AgIn3N2Se2 (P-4m2)

AgIn3N2Se2 was derived from AgIn3P2Se2 (P-4m2; itself a constructed crystal) by replacing P by N.

Structure relaxed by r2SCAN in the program VASP. Relaxed separately: PBEsol (VASP), the machine-learned potential MACE-MPA-0 and SG4 (VASP).

Computing times, on virtual CPUs of a shared Intel Xeon server
Method | k-points | One run
r2SCAN (VASP) | 9×9×3 | 4.6 min on 1 CPU
PBEsol (VASP) | 9×9×3 | 2.4 min on 1 CPU
SG4 (VASP) | 9×9×3 | 2.4 min on 1 CPU
LAK (VASP) | 9×9×3 | 8 min on 1 CPU
M06-SX (VASP) | 5×5×2 | 4.6 min on 16 CPUs
HSE06 (VASP) | 10×10×4 | 34 min on 16 CPUs
MACE-MPA-0 | n/a | under 1 s on 1 CPU
One run is the wall time to compute the 8-atom cell from scratch, at fixed geometry with those k-points, plus any analysis of its bands, orbitals and charges, which differs between methods. HSE06 (VASP) takes its exact exchange from every second k-point along each axis.

SG4 is a GGA for solids, built on the semiclassical atom's expansion to fourth order. The density of states is a broadened average over interpolated bands, and can be 20% or more from the value at the Fermi level itself.

{"space_group": "P-4m2 (No. 115)", "abc_angstrom": [3.811, 3.811, 11.548], "angles": [90, 90, 90], "sites": [["N", "2g", 0, 0.5, 0.4041], ["Se", "2g", 0.5, 0, 0.1567], ["Ag", "1a", 0, 0, 0], ["In", "1d", 0, 0, 0.5], ["In", "2f", 0.5, 0.5, 0.3055]]}

Method | Formation energy (eV/atom) | Volume per atom (Å³) | Bulk modulus (GPa) | Density of states at E_F (states/eV per atom)
r2SCAN | −0.224 | 20.97 | n/a | 0.14
PBEsol | −0.105 | 20.59 | n/a | 0.18
MACE-MPA-0 | −0.100 | 21.63 | 72 | n/a
SG4 | −0.047 | 20.55 | n/a | 0.17

It has no band gap in r2SCAN, and the states at the Fermi level are mainly Se p and Ag d. It has none in HSE06 either.

At 0 K, MACE-MPA-0 finds no imaginary vibration in a supercell of 32 atoms.